Relaxed structures: Immm V3B4(001) on P6/mmm YB2(10-11)

5 cells of V3B4(001) on 3 of YB2(10-11), with [1-20] along [1-10-1]; the film is strained by +3.9% and +2.0% in the plane and −0.9% along its normal. The learned potential PET-MAD placed the film on the substrate, for up to three pairs of terminations. DFT then relaxed up to 6 Å on each side of the interface, with the rest of the substrate held and the rest of the film rigid, and the same atoms of each slab alone.

The interface (76 B, 30 V and 18 Y atoms), relaxed in r2SCAN+rVV10:
124
Lattice="-4.9437 -4.8007 0 4.9437 -4.8007 0 0 0 38.4" pbc="T T F"
Y -3.295 -3.763 6.72
Y 0.001 -3.763 6.72
Y 3.296 -3.763 6.72
B 0.003 -6.433 6.76
B -1.645 -1.632 6.76
B 1.65 -1.632 6.76
B -1.647 -5.883 7.226
B 1.649 -5.883 7.226
B 0.001 -1.083 7.226
B 0 -9.447 8.767
B -1.648 -4.646 8.767
B 1.648 -4.646 8.767
Y 0 -6.807 9.205
Y -1.648 -2.006 9.205
Y 1.648 -2.006 9.205
B -3.297 -4.107 9.492
B -0.001 -4.107 9.492
B 3.295 -4.107 9.492
B -1.647 -7.781 11.073
B 1.649 -7.781 11.073
B 0.001 -2.981 11.073
Y -1.648 -5.091 11.445
Y 1.648 -5.091 11.445
Y 0 -0.29 11.445
B 0 -7.208 11.828
B -1.648 -2.408 11.828
B 1.648 -2.408 11.828
B -3.296 -6.077 13.358
B 0 -6.077 13.358
B 3.296 -6.077 13.358
Y -3.296 -3.394 13.74
Y 0 -3.394 13.74
Y 3.296 -3.394 13.74
B -1.642 -5.534 14.136
B 1.616 -5.534 14.119
B 0.026 -0.725 14.117
B -0.009 -9.192 15.604
B -1.634 -4.391 15.646
B 1.647 -4.413 15.62
Y -1.633 -1.705 16.008
Y -0.043 -6.529 16.139
Y 1.675 -1.723 16.128
B 3.287 -3.965 16.206
B -3.285 -3.805 16.399
B 0.004 -3.838 16.375
B 1.806 -7.497 17.863
B -0.041 -2.525 17.99
Y -0.015 -9.339 18.335
Y 1.705 -4.749 18.345
Y -1.596 -4.57 18.36
B -1.711 -2.113 18.525
B -1.91 -7.248 18.624
B 1.381 -2.035 18.757
B -0.527 -6.705 19.464
V 1.413 -7.639 20.376
V -0.564 -2.058 20.374
V -2.612 -5.926 20.547
V 3.337 -3.738 20.574
V 0.313 -4.886 20.669
B 2.354 -5.769 21.119
B -4.589 -4.827 21.107
B -1.635 -3.907 21.113
B -0.582 -6.756 21.244
B 1.319 -2.958 21.223
B -2.085 -2.43 21.995
B 0.828 -1.476 22.042
B -0.075 -8.208 22.056
B -1.148 -5.317 22.101
B 1.864 -4.369 22.085
V 3.822 -5.317 22.913
V -3.099 -4.355 22.919
V -2.124 -7.238 22.974
V 0.885 -6.284 22.958
V -0.14 -3.394 22.952
B -0.119 -8.2 23.784
B -1.128 -5.317 23.807
B 1.852 -4.361 23.804
B -2.108 -2.436 23.759
B 0.848 -1.474 23.781
B -0.62 -6.761 24.713
B 2.35 -5.802 24.709
B -4.58 -4.837 24.708
B -1.618 -3.87 24.709
B 1.349 -2.914 24.712
V 1.354 -7.716 25.353
V -2.601 -5.796 25.353
V 0.365 -4.836 25.353
V 3.331 -3.876 25.353
V -0.624 -1.956 25.353
V -0.625 -6.756 27.003
V 2.341 -5.796 27.003
V -4.58 -4.836 27.003
V -1.614 -3.876 27.003
V 1.352 -2.916 27.003
B 1.353 -7.717 27.648
B -2.602 -5.797 27.648
B 0.364 -4.837 27.648
B 3.33 -3.877 27.648
B -0.625 -1.956 27.648
B -2.108 -7.237 28.57
B 0.858 -6.277 28.57
B 3.824 -5.317 28.57
B -3.097 -4.357 28.57
B -0.131 -3.397 28.57
V -0.131 -8.198 29.409
V -1.119 -5.318 29.409
V 1.847 -4.357 29.409
V -2.108 -2.437 29.409
V 0.858 -1.477 29.409
B -2.109 -7.237 30.294
B 0.857 -6.277 30.294
B 3.823 -5.317 30.294
B -3.098 -4.357 30.294
B -0.132 -3.397 30.294
B 1.351 -7.72 31.249
B -2.604 -5.8 31.249
B 0.362 -4.84 31.249
B 3.329 -3.879 31.249
B -0.626 -1.959 31.249
V -0.627 -6.758 31.738
V 2.339 -5.798 31.738
V -4.582 -4.837 31.738
V -1.616 -3.877 31.738
V 1.351 -2.917 31.738

The strained slab of Immm V3B4(001) alone (40 B and 30 V atoms), relaxed in r2SCAN+rVV10:
70
Lattice="-4.9437 -4.8007 0 4.9437 -4.8007 0 0 0 25.6" pbc="T T F"
V 1.318 -7.563 7.209
V -2.637 -5.642 7.209
V 0.329 -4.682 7.209
V 3.295 -3.722 7.209
V -0.66 -1.802 7.209
B -0.66 -6.603 7.757
B 2.307 -5.643 7.757
B -4.615 -4.682 7.758
B -1.648 -3.722 7.758
B 1.318 -2.762 7.757
B -0.165 -8.043 8.664
B -1.154 -5.162 8.664
B 1.812 -4.202 8.664
B -2.143 -2.282 8.664
B 0.823 -1.322 8.664
V -2.143 -7.083 9.572
V 0.823 -6.123 9.572
V 3.79 -5.162 9.572
V -3.131 -4.202 9.572
V -0.165 -3.242 9.572
B -0.165 -8.043 10.41
B -1.154 -5.162 10.41
B 1.812 -4.202 10.41
B -2.143 -2.282 10.41
B 0.823 -1.322 10.41
B -0.66 -6.603 11.33
B 2.307 -5.642 11.33
B -4.615 -4.682 11.33
B -1.649 -3.722 11.33
B 1.318 -2.762 11.33
V 1.318 -7.563 11.973
V -2.637 -5.643 11.973
V 0.329 -4.682 11.973
V 3.295 -3.722 11.973
V -0.66 -1.802 11.973
V -0.661 -6.603 13.624
V 2.305 -5.643 13.624
V -4.616 -4.683 13.624
V -1.65 -3.722 13.624
V 1.317 -2.762 13.624
B 1.317 -7.564 14.268
B -2.638 -5.643 14.268
B 0.328 -4.683 14.268
B 3.294 -3.723 14.268
B -0.661 -1.803 14.268
B -2.144 -7.083 15.19
B 0.822 -6.123 15.19
B 3.788 -5.163 15.19
B -3.133 -4.203 15.19
B -0.166 -3.243 15.19
V -0.166 -8.044 16.029
V -1.155 -5.164 16.029
V 1.811 -4.204 16.029
V -2.144 -2.284 16.029
V 0.822 -1.323 16.029
B -2.145 -7.083 16.914
B 0.821 -6.123 16.914
B 3.788 -5.163 16.914
B -3.134 -4.203 16.914
B -0.167 -3.243 16.914
B 1.315 -7.566 17.869
B -2.64 -5.646 17.869
B 0.327 -4.686 17.869
B 3.293 -3.726 17.869
B -0.662 -1.806 17.869
V -0.663 -6.604 18.358
V 2.304 -5.644 18.358
V -4.618 -4.684 18.358
V -1.651 -3.724 18.358
V 1.315 -2.764 18.358
